Relaxed surfaces of V4Mg2B9 (R-3m)

Miller indices refer to the conventional cell with roughly a = 3.0 Å, c = 106.5 Å. A slab's termination, or an adsorbate's site, needn't be the most stable one. Unless it was free, the lattice is the bulk crystal's, which may come from another functional.

A (0001) slab (18 B, 4 Mg and 8 V atoms), relaxed in r2SCAN with the first 24 atoms held:
30
Lattice="2.9989 0 0 -1.4994 2.5971 0 0 0 47.4379" pbc="T T F"
Mg 0 0 12.503
B 1.499 0.866 14.275
B 0 1.731 14.285
V 0 0 15.836
B 1.499 0.866 17.312
B 0 1.731 17.313
V 0 0 18.819
B 1.499 0.866 20.316
B 0 1.731 20.316
V 0 0 21.821
B 1.499 0.866 23.323
B 0 1.731 23.323
V 0 0 24.828
B 1.499 0.866 26.33
B 0 1.731 26.33
V 0 0 27.832
B 1.499 0.866 29.338
B 0 1.731 29.338
V 0 0 30.839
B 1.499 0.866 32.345
B 0 1.731 32.345
V 0 0 33.842
B 1.499 0.866 35.348
B 0 1.731 35.349
Mg 0 0 7.178
Mg 1.499 0.866 9.846
V 0 0 36.819
B 1.499 0.866 38.382
B 0 1.731 38.382
Mg 0 0 40.217

A (0 1 -1 20) slab (90 B, 20 Mg and 40 V atoms), relaxed in r2SCAN with the first 69 atoms held:
150
Lattice="2.9989 0 0 0 39.4911 0 0 0 28.3275" pbc="T T F"
V 0 17.22 11.528
B 1.499 15.488 11.645
B 0 25.494 11.711
V 1.499 23.761 11.829
B 0 22.032 11.948
B 1.499 32.034 12.012
Mg 0 6.568 12.111
B 1.499 8.54 12.109
V 0 30.302 12.129
Mg 1.499 0.735 12.155
B 1.499 28.577 12.251
B 0 15.108 12.424
Mg 0 3.458 12.52
V 1.499 13.383 12.545
B 0 35.145 12.566
Mg 1.499 37.117 12.564
B 0 11.65 12.663
B 1.499 21.653 12.726
V 0 19.923 12.846
B 1.499 18.191 12.964
B 0 28.197 13.029
V 1.499 26.464 13.147
B 0 24.735 13.267
B 1.499 34.756 13.339
B 1.499 11.27 13.441
V 0 32.982 13.437
V 0 9.564 13.572
B 1.499 31.276 13.568
B 1.499 7.79 13.67
B 0 17.811 13.742
V 1.499 16.082 13.862
B 0 14.349 13.98
B 1.499 24.355 14.045
V 0 22.623 14.163
B 1.499 20.893 14.283
B 0 30.896 14.346
Mg 1.499 5.429 14.445
B 0 7.401 14.443
V 1.499 29.163 14.464
Mg 0 39.088 14.489
B 0 27.438 14.585
B 1.499 13.969 14.758
Mg 1.499 2.32 14.854
V 0 12.244 14.879
B 1.499 34.006 14.9
Mg 0 35.978 14.898
B 1.499 10.512 14.997
B 0 20.514 15.061
V 1.499 18.785 15.18
B 0 17.052 15.298
B 1.499 27.058 15.363
V 0 25.326 15.481
B 1.499 23.597 15.601
B 0 33.617 15.673
B 0 10.131 15.775
V 1.499 31.844 15.771
V 1.499 8.425 15.906
B 0 30.138 15.902
B 0 6.651 16.004
B 1.499 16.672 16.076
V 0 14.943 16.196
B 1.499 13.21 16.314
B 0 23.217 16.379
V 1.499 21.484 16.497
B 0 19.755 16.617
B 1.499 29.757 16.68
Mg 0 4.291 16.779
B 1.499 6.263 16.778
V 0 28.024 16.798
B 0 24.073 7.543
B 1.499 23.867 8.004
V 0 22.077 8.348
B 1.499 20.424 8.358
B 0 19.926 8.868
B 1.499 10.194 9.074
V 0 11.685 9.103
B 1.499 33.368 9.104
B 0 16.63 9.346
V 1.499 18.301 9.335
B 0 33.063 9.527
B 1.499 23.112 9.622
V 0 24.74 9.583
Mg 0 1.884 9.665
Mg 1.499 7.771 9.663
B 0 9.666 9.714
Mg 0 38.004 9.769
B 1.499 16.123 9.864
Mg 1.499 4.662 9.97
B 0 29.695 9.952
V 1.499 31.361 9.955
B 1.499 12.842 10.24
V 0 14.55 10.342
B 1.499 36.258 10.31
B 0 22.742 10.407
B 1.499 29.203 10.47
B 0 19.301 10.607
V 1.499 21.014 10.585
B 1.499 25.896 10.858
B 0 35.865 10.913
V 0 27.619 10.954
B 0 12.422 11.089
V 1.499 34.131 11.146
B 0 32.391 11.21
B 0 8.932 11.318
V 1.499 10.695 11.275
B 1.499 18.93 11.41
B 1.499 26.297 16.916
Mg 1.499 37.944 17.019
V 1.499 11.139 17.141
B 0 12.855 17.118
B 0 9.405 17.329
B 0 32.868 17.257
Mg 1.499 34.839 17.331
Mg 0 1.228 17.42
V 0 17.621 17.376
B 1.499 19.345 17.469
V 1.499 24.21 17.737
B 0 25.919 17.716
B 1.499 16.043 17.86
B 0 22.489 17.918
B 1.499 32.468 18.038
B 1.499 9.041 18.119
V 0 30.712 18.072
V 0 7.298 18.199
B 1.499 28.985 18.252
B 1.499 5.568 18.437
V 1.499 13.861 18.388
B 0 15.539 18.373
V 0 20.489 18.737
B 1.499 22.119 18.702
B 0 12.236 18.856
B 0 5.177 19.04
V 1.499 26.864 18.996
B 0 28.564 19.097
V 0 10.078 19.366
B 1.499 11.737 19.362
B 0 25.285 19.472
Mg 0 36.706 19.525
Mg 1.499 3.439 19.593
B 1.499 31.726 19.641
Mg 0 33.609 19.729
B 1.499 8.379 19.804
Mg 1.499 -0.002 19.861
V 0 23.137 19.98
B 1.499 24.787 19.977
B 0 8.089 20.234
V 1.499 29.706 20.242
B 1.499 21.353 20.32
B 0 31.196 20.278
B 0 21.147 20.782

A (1 0 -1 19) slab (90 B, 20 Mg and 40 V atoms), relaxed in r2SCAN with the first 60 atoms held:
150
Lattice="2.9989 0 0 -1.4994 39.1193 0 0 0 27.6421" pbc="T T F"
Mg 0 1.626 11.542
B 0 38.765 11.505
Mg 1.499 7.457 11.702
B 1.499 32.201 11.685
V 0 33.923 11.841
B 0 25.652 11.857
B 1.499 19.102 12.03
V 1.499 27.378 12.011
B 1.499 35.654 11.993
B 0 12.529 12.214
V 0 20.832 12.182
B 0 29.108 12.164
V 1.499 14.31 12.343
B 1.499 22.559 12.336
B 0 16.014 12.507
B 0 36.017 12.779
B 1.499 29.472 12.949
V 1.499 37.721 12.943
B 1.499 0.383 13.072
B 0 22.923 13.122
V 0 31.199 13.103
B 1.499 16.377 13.293
V 1.499 24.653 13.274
B 1.499 32.929 13.256
V 0 18.108 13.445
B 0 26.38 13.428
Mg 0 5.455 13.584
B 1.499 19.83 13.601
Mg 1.499 11.286 13.744
B 0 13.266 13.78
B 0 0.737 13.862
Mg 1.499 2.718 13.898
B 0 33.293 14.041
Mg 0 8.549 14.058
B 1.499 26.744 14.214
V 1.499 35.015 14.197
B 0 36.746 14.349
B 0 20.194 14.386
V 0 28.47 14.368
V 1.499 21.924 14.539
B 1.499 30.2 14.52
B 1.499 13.621 14.57
V 0 15.402 14.699
B 0 23.651 14.693
B 1.499 17.106 14.863
B 1.499 37.109 15.135
B 0 30.564 15.306
V 0 38.813 15.299
B 0 1.475 15.428
B 1.499 24.015 15.478
V 1.499 32.291 15.46
B 0 17.469 15.649
V 0 25.745 15.631
B 0 34.021 15.612
V 1.499 19.2 15.801
B 1.499 27.472 15.785
Mg 1.499 6.547 15.94
B 0 20.922 15.957
Mg 0 12.378 16.1
B 1.499 14.358 16.137
V 1.499 25.392 7.511
B 0 26.965 7.519
B 1.499 33.666 7.462
B 0 33.924 7.908
B 1.499 27.454 8.078
V 1.499 35.599 8.404
B 0 37.181 8.45
Mg 1.499 9.465 8.523
B 0 24.213 8.639
V 0 29.066 8.55
B 1.499 30.717 8.584
Mg 0 3.223 8.691
V 1.499 22.623 8.755
V 0 16.101 8.943
B 1.499 17.663 8.931
Mg 1.499 0.451 9
B 1.499 37.678 9.046
Mg 0 6.543 9.062
B 0 11.225 9.082
B 0 31.173 9.196
B 0 18.163 9.49
B 1.499 24.593 9.505
V 1.499 32.832 9.519
B 1.499 11.626 9.639
B 0 34.554 9.632
V 0 26.317 9.704
B 1.499 28.041 9.809
B 0 21.457 9.87
V 1.499 19.742 9.967
V 0 13.178 10.143
B 1.499 14.921 10.056
B 1.499 34.931 10.431
B 0 28.39 10.607
V 0 36.65 10.646
B 1.499 21.843 10.728
B 1.499 38.4 10.693
V 1.499 30.115 10.784
B 0 15.292 10.915
V 0 23.576 10.936
B 0 31.827 10.885
Mg 1.499 4.423 11.085
V 1.499 17.018 11.134
B 1.499 25.301 11.082
B 0 18.754 11.228
Mg 0 10.203 11.27
B 1.499 12.218 11.423
B 1.499 1.784 16.22
Mg 0 3.8 16.374
B 1.499 34.363 16.413
V 0 36.091 16.51
Mg 1.499 9.579 16.558
B 0 27.835 16.595
V 1.499 29.563 16.678
B 1.499 37.824 16.731
B 1.499 21.288 16.753
V 0 22.988 16.828
B 0 14.721 16.948
V 1.499 16.467 16.996
B 1.499 24.721 17.043
B 0 31.226 17.001
B 0 18.19 17.21
V 0 0.824 17.501
B 1.499 31.677 17.633
B 0 38.195 17.591
V 0 33.327 17.668
B 0 25.058 17.847
V 1.499 26.774 17.931
B 1.499 2.378 18.003
B 1.499 18.563 18.008
V 0 20.281 18.113
B 1.499 34.936 18.148
B 0 28.572 18.248
B 1.499 21.938 18.445
B 0 2.779 18.561
Mg 0 7.459 18.581
Mg 1.499 13.547 18.643
B 0 15.44 18.595
B 0 35.432 18.709
V 1.499 36.997 18.696
B 1.499 28.779 18.754
Mg 0 10.778 18.953
B 0 22.372 19.05
Mg 1.499 4.538 19.124
V 1.499 24.022 19.08
B 1.499 15.937 19.19
V 0 17.519 19.237
B 0 25.684 19.552
B 1.499 19.189 19.732
B 1.499 25.982 19.983
B 0 19.457 20.174

A (0001) slab (18 B, 4 Mg and 8 V atoms), relaxed in r2SCAN:
30
Lattice="2.9989 0 0 -1.4994 2.5971 0 0 0 47.446" pbc="T T F"
Mg 0 0 7.167
Mg 0 1.731 9.868
B 0 0 11.663
B 1.499 0.866 11.678
V 0 1.731 13.232
B 0 0 14.702
B 1.499 0.866 14.704
V 0 1.731 16.211
B 0 0 17.708
B 1.499 0.866 17.707
V 0 1.731 19.215
B 0 0 20.716
B 1.499 0.866 20.716
V 0 1.731 22.22
B 0 0 23.723
B 1.499 0.866 23.723
V 0 1.731 25.226
B 0 0 26.73
B 1.499 0.866 26.73
V 0 1.731 28.23
B 0 0 29.739
B 1.499 0.866 29.738
V 0 1.731 31.235
B 0 0 32.742
B 1.499 0.866 32.744
V 0 1.731 34.214
B 0 0 35.768
B 1.499 0.866 35.783
Mg 0 1.731 37.578
Mg 1.499 0.866 40.279

A (1 0 -1 19) slab (90 B, 20 Mg and 40 V atoms), relaxed in r2SCAN with the first 60 atoms held:
150
Lattice="2.9989 0 0 -1.4994 39.1193 0 0 0 26.4958" pbc="T T F"
B 1.499 32.741 11.027
B 0 26.196 11.198
V 0 34.445 11.192
B 1.499 36.226 11.321
B 1.499 19.647 11.371
V 1.499 27.923 11.352
B 0 13.101 11.542
V 0 21.377 11.523
B 0 29.653 11.504
V 1.499 14.832 11.694
B 1.499 23.104 11.677
Mg 1.499 2.179 11.832
B 0 16.554 11.85
Mg 0 8.01 11.993
B 1.499 9.99 12.029
B 0 36.581 12.11
Mg 1.499 38.561 12.147
Mg 1.499 5.273 12.307
B 1.499 30.017 12.29
V 0 31.739 12.446
B 0 23.468 12.462
B 1.499 16.918 12.635
V 1.499 25.194 12.616
B 1.499 33.47 12.598
B 0 10.345 12.819
V 0 18.648 12.787
B 0 26.924 12.769
V 1.499 12.126 12.948
B 1.499 20.375 12.941
B 0 13.83 13.112
B 0 33.833 13.384
V 1.499 35.537 13.548
B 1.499 27.288 13.554
B 0 20.739 13.727
V 0 29.015 13.708
B 0 37.318 13.677
B 1.499 14.193 13.898
V 1.499 22.469 13.879
B 1.499 30.745 13.861
V 0 15.924 14.05
B 0 24.196 14.033
Mg 0 3.271 14.189
B 1.499 17.646 14.206
Mg 1.499 9.102 14.349
B 0 11.082 14.385
Mg 1.499 0.534 14.503
B 1.499 37.673 14.467
B 0 31.109 14.646
Mg 0 6.365 14.663
B 1.499 24.56 14.819
V 1.499 32.831 14.802
B 0 18.01 14.991
V 0 26.286 14.973
B 0 34.562 14.954
V 1.499 19.74 15.144
B 1.499 28.016 15.125
B 1.499 11.437 15.175
V 0 13.218 15.304
B 0 21.467 15.298
B 1.499 14.922 15.468
Mg 0 6.322 6.674
Mg 1.5 3.449 7.222
B 1.5 8.036 7.326
B 1.5 27.955 7.654
B 0 21.407 7.826
B 0 8.395 7.901
V 0 29.522 7.899
B 1.499 31.24 7.925
B 1.499 14.883 7.999
V 1.499 22.981 8.064
B 0 24.672 8.08
V 0 16.451 8.235
B 1.499 18.139 8.249
V 1.499 10.003 8.415
B 0 11.647 8.44
B 0 31.738 8.444
B 1.499 25.187 8.622
B 0 18.651 8.792
B 1.499 12.138 8.982
V 0 26.861 8.972
V 1.499 33.332 8.958
B 0 34.955 9.045
Mg 0 1.1 9.121
V 1.499 20.318 9.141
B 1.499 28.572 9.216
V 0 13.803 9.325
B 0 22.03 9.386
Mg 1.499 6.944 9.483
B 1.499 15.497 9.561
Mg 0 37.373 9.58
B 0 8.968 9.664
B 1.499 35.461 9.658
Mg 0 4.177 9.824
B 0 28.953 9.973
B 1.499 22.412 10.143
V 1.499 30.649 10.143
B 0 32.353 10.228
B 0 15.872 10.318
V 0 24.121 10.31
B 1.499 25.835 10.362
B 1.499 9.288 10.458
V 1.499 17.579 10.48
B 0 19.292 10.531
V 0 11.055 10.644
B 1.499 12.746 10.717
B 1.499 34.917 15.779
V 0 36.608 15.852
B 0 28.371 15.964
V 1.499 30.084 16.016
B 1.5 38.375 16.038
B 1.499 21.828 16.134
V 0 23.543 16.186
B 0 31.791 16.178
B 0 15.31 16.268
V 1.499 17.014 16.352
B 1.499 25.251 16.353
B 0 18.71 16.522
Mg 1.499 4.367 16.671
B 1.5 12.203 16.838
B 0 38.695 16.831
Mg 0 10.29 16.916
B 1.5 32.166 16.935
Mg 0 1.6 17.013
B 0 25.633 17.11
V 0 33.86 17.17
B 1.499 19.092 17.279
Mg 1.5 7.444 17.375
V 1.5 27.346 17.355
B 0 12.708 17.451
V 1.5 14.331 17.537
V 0 20.803 17.524
B 1.5 35.525 17.514
B 0 29.013 17.703
B 1.499 22.476 17.874
B 0 15.925 18.051
B 0 36.016 18.055
V 1.5 37.66 18.081
B 1.5 29.524 18.247
V 0 31.212 18.261
B 0 22.991 18.416
V 1.499 24.682 18.432
B 1.5 32.78 18.496
B 1.499 0.148 18.595
B 1.499 16.423 18.571
V 0 18.141 18.597
B 0 26.256 18.67
B 1.499 19.708 18.842
B 0 0.508 19.17
Mg 0 5.095 19.274
Mg 1.499 2.222 19.821

A (0 1 -1 20) slab (90 B, 20 Mg and 40 V atoms), relaxed in r2SCAN with the first 56 atoms held:
150
Lattice="2.9989 0 0 0 39.4911 0 0 0 26.1345" pbc="T T F"
V 0 28.607 10.956
B 1.499 26.874 11.074
B 0 36.88 11.139
V 1.499 35.148 11.257
B 1.499 3.93 11.44
B 0 33.418 11.377
Mg 0 17.954 11.539
B 1.499 19.926 11.538
V 0 2.197 11.558
Mg 1.499 12.122 11.583
B 1.499 0.472 11.68
Mg 0 14.845 11.948
B 0 26.494 11.852
B 0 7.04 11.994
Mg 1.499 9.012 11.993
V 1.499 24.769 11.974
B 0 23.037 12.092
B 1.499 33.039 12.155
V 0 31.309 12.274
B 1.499 29.577 12.392
B 0 0.092 12.458
V 1.499 37.851 12.576
B 0 36.122 12.695
B 1.499 6.651 12.768
V 0 4.878 12.866
B 1.499 22.656 12.869
B 1.499 3.171 12.997
V 0 20.95 13
B 1.499 19.176 13.098
B 0 29.197 13.17
V 1.499 27.468 13.29
B 0 25.735 13.408
B 1.499 35.742 13.473
V 0 34.009 13.591
B 1.499 32.28 13.711
B 0 2.791 13.774
V 1.499 1.058 13.892
Mg 0 10.983 13.917
Mg 1.499 16.816 13.873
B 0 18.788 13.872
B 0 38.824 14.014
B 1.499 25.356 14.186
B 1.499 5.901 14.328
Mg 0 7.873 14.327
Mg 1.499 13.706 14.283
V 0 23.631 14.308
B 1.499 21.898 14.426
B 0 31.9 14.489
V 1.499 30.171 14.609
B 0 28.438 14.727
B 1.499 38.445 14.792
V 0 36.712 14.91
B 1.499 34.983 15.03
B 0 5.513 15.102
V 1.499 3.739 15.2
B 0 21.517 15.203
Mg 1.499 10.823 6.804
Mg 0 17.045 7.01
B 0 9.086 7.345
B 0 25.296 7.471
V 1.499 26.863 7.51
B 1.499 35.183 7.559
B 1.499 31.904 7.767
V 0 33.61 7.773
B 0 2.22 7.863
B 1.499 8.708 7.911
B 1.499 24.803 8.025
B 0 38.451 8.048
V 1.499 0.647 8.067
B 0 31.378 8.276
B 1.499 5.443 8.365
V 0 7.082 8.378
B 1.499 21.614 8.521
V 0 23.199 8.482
B 0 28.042 8.641
B 1.499 37.929 8.584
V 1.499 29.799 8.745
Mg 0 13.219 8.783
B 0 4.941 8.899
V 0 36.251 8.898
Mg 1.499 19.177 8.976
B 0 21.085 9.115
B 1.499 34.537 9.11
V 1.499 3.271 9.214
B 0 1.574 9.412
Mg 0 10.128 9.531
Mg 1.499 15.967 9.463
B 1.499 27.643 9.491
B 1.499 8.104 9.65
V 0 25.914 9.677
B 1.499 24.186 9.764
B 0 34.143 9.859
B 0 30.724 10.035
V 1.499 32.446 10
B 1.499 1.184 10.162
B 1.499 37.251 10.307
V 0 38.964 10.29
B 0 7.758 10.432
B 0 4.303 10.624
V 1.499 5.996 10.583
B 0 23.799 10.552
B 0 20.325 10.731
V 1.499 22.082 10.696
B 1.499 30.338 10.837
B 0 2.027 15.321
V 1.499 19.822 15.281
B 0 18.053 15.429
V 0 26.359 15.563
B 1.499 28.073 15.554
B 1.499 24.63 15.742
V 1.499 32.897 15.877
B 0 34.609 15.859
B 0 31.19 16.007
B 1.499 1.626 16.119
B 1.499 17.715 16.212
V 0 39.413 16.17
Mg 0 15.693 16.331
B 1.499 37.717 16.309
Mg 1.499 9.851 16.404
B 0 24.258 16.535
V 1.499 22.514 16.612
B 0 4.719 16.756
B 1.499 30.799 16.756
Mg 1.499 6.628 16.885
B 0 20.838 16.882
V 0 29.101 16.95
Mg 0 12.596 17.083
B 0 37.321 17.059
B 1.499 27.436 17.287
V 1.499 35.607 17.269
V 0 2.576 17.407
B 1.499 4.194 17.355
V 0 18.731 17.486
B 1.499 20.382 17.494
B 0 33.932 17.586
V 1.499 25.298 17.785
B 0 26.932 17.802
B 1.499 0.974 17.888
B 1.499 17.112 17.959
V 0 31.722 18.102
B 1.499 33.408 18.121
B 0 23.598 18.222
B 1.499 30.148 18.303
B 0 0.47 18.401
V 1.499 38.243 18.395
B 0 16.731 18.52
B 0 36.675 18.609
B 1.499 23.307 18.653
Mg 0 8.762 18.853
Mg 1.499 14.987 19.049

A (0 1 -1 20) slab (90 B, 20 Mg and 40 V atoms), relaxed in r2SCAN with the first 54 atoms held:
150
Lattice="2.9989 0 0 0 39.4911 0 0 0 26.0586" pbc="T T F"
B 1.499 28.058 10.933
V 0 26.329 11.052
B 1.499 24.597 11.17
B 0 34.603 11.236
V 1.499 32.871 11.354
B 1.499 1.652 11.536
B 0 31.141 11.473
Mg 0 15.677 11.635
B 1.499 17.649 11.634
Mg 1.499 9.844 11.68
V 0 39.411 11.654
B 1.499 37.686 11.776
B 0 24.217 11.948
Mg 0 12.567 12.045
B 0 4.763 12.09
Mg 1.499 6.735 12.089
V 1.499 22.492 12.07
B 0 20.759 12.188
B 1.499 30.762 12.251
V 0 29.032 12.371
B 1.499 27.3 12.489
B 0 37.306 12.554
V 1.499 35.573 12.672
B 0 33.844 12.792
B 1.499 4.374 12.864
V 0 2.6 12.962
B 1.499 20.379 12.966
B 1.499 0.894 13.093
V 0 18.673 13.097
B 1.499 16.899 13.195
B 0 26.92 13.267
V 1.499 25.191 13.387
B 0 23.458 13.504
B 1.499 33.465 13.57
V 0 31.732 13.688
B 1.499 30.003 13.807
B 0 0.514 13.871
Mg 0 8.706 14.014
Mg 1.499 14.538 13.969
B 0 16.51 13.968
V 1.499 38.272 13.988
B 0 36.547 14.11
B 1.499 23.078 14.283
B 1.499 3.624 14.425
Mg 0 5.596 14.423
Mg 1.499 11.429 14.379
V 0 21.353 14.404
B 1.499 19.621 14.522
B 0 29.623 14.585
V 1.499 27.894 14.705
B 0 26.161 14.823
B 1.499 36.168 14.888
V 0 34.435 15.006
B 1.499 32.706 15.126
Mg 1.499 8.548 6.904
Mg 0 14.786 7.107
B 0 6.807 7.441
B 0 26.377 7.356
B 0 23.091 7.562
V 1.499 24.807 7.568
B 1.499 32.914 7.657
B 1.499 29.646 7.846
V 0 31.336 7.863
B 1.499 6.428 8.007
B 0 39.433 7.96
B 1.499 22.586 8.073
B 0 36.174 8.145
V 1.499 37.86 8.164
B 0 29.121 8.377
B 1.499 3.166 8.462
V 0 4.804 8.475
B 1.499 19.376 8.604
V 0 20.987 8.555
V 1.499 27.442 8.695
B 1.499 35.652 8.68
Mg 0 10.945 8.884
B 0 25.727 8.905
B 0 2.665 8.997
V 0 33.977 8.992
Mg 1.499 16.934 9.067
B 0 18.846 9.195
B 1.499 32.259 9.204
V 1.499 0.993 9.309
B 0 38.788 9.509
Mg 0 7.851 9.627
Mg 1.499 13.698 9.557
B 1.499 5.826 9.747
B 1.499 25.33 9.654
B 1.499 21.932 9.846
V 0 23.635 9.792
B 0 31.863 9.953
B 0 28.438 10.105
V 1.499 30.152 10.086
B 1.499 38.398 10.258
B 1.499 34.975 10.404
V 0 36.688 10.386
B 0 5.48 10.529
B 0 21.529 10.642
B 0 2.025 10.721
V 1.499 3.718 10.678
B 0 18.063 10.821
V 1.499 19.822 10.777
B 0 3.21 15.238
V 1.499 1.451 15.282
B 0 19.248 15.338
V 1.499 17.555 15.381
B 0 39.235 15.417
B 0 15.793 15.53
V 0 24.076 15.672
B 1.499 25.79 15.655
B 1.499 22.366 15.8
V 1.499 30.612 15.972
B 0 32.326 15.953
B 0 28.901 16.105
B 1.499 38.833 16.212
B 1.499 15.447 16.311
V 0 37.13 16.267
Mg 0 13.422 16.432
B 1.499 35.434 16.404
Mg 1.499 7.575 16.502
B 0 21.977 16.55
V 1.499 20.28 16.75
B 0 2.427 16.864
B 1.499 28.505 16.854
Mg 1.499 4.339 16.992
B 0 18.608 17.061
V 0 26.787 17.066
Mg 0 10.328 17.175
B 0 35.037 17.154
B 1.499 25.112 17.379
V 1.499 33.322 17.364
V 0 0.286 17.504
B 1.499 1.897 17.454
V 0 16.469 17.584
B 1.499 18.107 17.597
B 0 31.643 17.681
V 1.499 22.904 17.895
B 0 24.591 17.914
B 1.499 38.178 17.985
B 1.499 14.845 18.051
B 0 21.331 18.099
V 0 29.429 18.195
B 1.499 31.118 18.213
B 1.499 27.85 18.402
V 1.499 35.957 18.491
B 0 37.673 18.497
B 0 14.466 18.618
B 0 34.387 18.703
Mg 0 6.487 18.951
Mg 1.499 12.725 19.155

A (0 1 -1 17) slab (90 B, 20 Mg and 40 V atoms), relaxed in r2SCAN with the first 53 atoms held:
150
Lattice="2.9989 0 0 1.4994 38.4235 0 0 0 26.46" pbc="T T F"
B 2.999 0.517 11.446
B 2.999 32.374 11.535
B 1.499 25.824 11.631
B 2.999 19.273 11.726
V 2.999 37.176 11.652
B 1.499 12.698 11.811
V 1.499 30.652 11.758
Mg 2.999 10.729 11.932
V 2.999 24.105 11.855
B 1.499 35.481 11.886
V 1.499 17.558 11.952
B 2.999 28.933 11.983
B 1.499 22.382 12.078
B 2.999 15.836 12.175
Mg 1.499 4.91 12.331
Mg 2.999 7.65 12.53
B 2.999 35.148 12.685
B 1.499 28.602 12.782
Mg 1.499 1.831 12.928
B 2.999 22.05 12.878
V 1.499 33.426 12.908
B 1.499 15.503 12.974
V 2.999 26.879 13.006
B 1.499 38.286 13.049
V 1.499 20.332 13.102
B 2.999 31.711 13.135
V 2.999 13.808 13.209
B 1.499 25.16 13.23
B 2.999 18.609 13.325
B 1.499 12.044 13.414
B 2.999 37.945 13.845
B 1.499 31.38 13.934
B 2.999 24.829 14.03
B 1.499 18.278 14.125
V 1.499 36.181 14.051
B 2.999 11.703 14.21
V 2.999 29.657 14.157
Mg 1.499 9.735 14.331
V 1.499 23.11 14.254
B 2.999 34.486 14.285
V 2.999 16.564 14.351
B 1.499 27.939 14.382
B 2.999 21.388 14.477
B 1.499 14.841 14.574
Mg 2.999 3.915 14.73
Mg 1.499 6.656 14.929
B 1.499 34.153 15.084
B 2.999 27.607 15.181
Mg 2.999 0.836 15.327
B 1.499 21.056 15.277
V 2.999 32.431 15.307
B 2.999 14.509 15.373
V 1.499 25.885 15.405
Mg 1.499 6.761 7.144
Mg 2.999 9.516 7.383
B 1.499 24.189 7.493
Mg 1.499 3.412 7.56
B 2.999 17.639 7.576
B 2.999 23.931 7.945
B 1.499 17.397 8.031
B 2.999 36.987 7.975
B 1.499 30.474 8.064
B 2.999 1.749 8.275
V 1.499 35.428 8.268
V 2.999 28.919 8.366
B 2.999 33.745 8.354
V 1.499 22.259 8.482
B 1.499 27.222 8.458
V 2.999 15.738 8.587
B 2.999 20.617 8.577
B 1.499 14.163 8.702
B 1.499 1.37 8.869
B 1.499 33.258 8.918
B 2.999 26.78 9.098
B 1.499 20.199 9.197
Mg 1.499 11.772 9.282
B 2.999 13.681 9.313
V 2.999 31.619 9.342
V 1.499 38.109 9.252
V 1.499 25.117 9.473
V 2.999 18.55 9.595
B 2.999 36.434 9.558
Mg 2.999 5.816 9.696
B 2.999 23.361 9.666
B 1.499 29.917 9.651
B 1.499 16.834 9.773
Mg 1.499 8.615 9.963
B 1.499 36.095 10.325
Mg 2.999 2.799 10.413
B 2.999 29.569 10.423
B 1.499 23.039 10.482
B 1.499 0.801 10.612
B 2.999 16.49 10.585
V 2.999 34.394 10.564
V 1.499 27.865 10.662
B 1.499 32.697 10.687
V 2.999 21.314 10.766
B 2.999 26.165 10.813
V 1.499 14.774 10.868
B 1.499 19.61 10.912
B 2.999 13.03 10.982
V 2.999 19.339 15.508
B 2.999 37.288 15.476
V 1.499 12.808 15.605
B 2.999 24.172 15.645
B 1.499 30.715 15.55
B 1.499 17.622 15.721
B 2.999 11.041 15.807
B 1.499 36.916 16.294
B 2.999 30.377 16.385
V 2.999 35.187 16.4
B 2.999 17.302 16.538
B 1.499 23.856 16.474
V 1.499 28.676 16.505
B 1.499 10.759 16.606
V 2.999 22.126 16.62
B 1.499 33.495 16.645
V 1.499 15.575 16.702
B 2.999 26.987 16.739
Mg 2.999 8.743 16.837
B 1.499 20.414 16.897
B 2.999 13.86 16.992
Mg 1.499 2.843 17.37
B 2.999 33.131 17.414
B 1.499 26.646 17.513
Mg 2.999 5.684 17.681
V 1.499 31.437 17.719
V 2.999 11.793 17.845
V 1.499 18.347 17.755
B 2.999 20.068 17.775
V 2.999 24.973 17.803
B 1.499 13.526 17.867
B 1.499 36.214 17.939
Mg 2.999 38.136 17.898
B 1.499 23.323 18.216
B 2.999 29.813 18.16
B 2.999 16.788 18.296
B 1.499 10.249 18.393
B 2.999 35.719 18.579
B 1.499 29.321 18.72
V 1.499 34.105 18.72
V 1.499 21.295 18.837
B 2.999 22.832 18.808
V 2.999 27.643 18.802
V 2.999 14.751 18.929
B 1.499 16.311 18.876
B 2.999 9.882 18.974
B 2.999 32.543 18.997
B 1.499 26.082 19.093
Mg 1.499 8.146 19.553
